Relaxed crystal structures

Nd2O2Te (I4/mmm), relaxed in r2SCAN+rVV10:
{"group": "I4/mmm", "cell": {"a": 4.047, "c": 12.854}, "sites": [["Nd", "4e", 0, 0, 0.3407], ["Te", "2a", 0, 0, 0], ["O", "4d", 0, 0.5, 0.25]]}

Ra2TeF2 (I4/mmm), relaxed in r2SCAN+rVV10:
{"group": "I4/mmm", "cell": {"a": 4.48, "c": 14.264}, "sites": [["Ra", "4e", 0, 0, 0.3581], ["Te", "2a", 0, 0, 0], ["F", "4d", 0, 0.5, 0.25]]}

Zn2TeCl2 (I-4m2), relaxed in r2SCAN+rVV10:
{"group": "I-4m2", "cell": {"a": 4.075, "c": 15.262}, "sites": [["Zn", "4f", 0, 0.5, 0.1031], ["Te", "2a", 0, 0, 0], ["Cl", "4e", 0, 0, 0.3195]]}
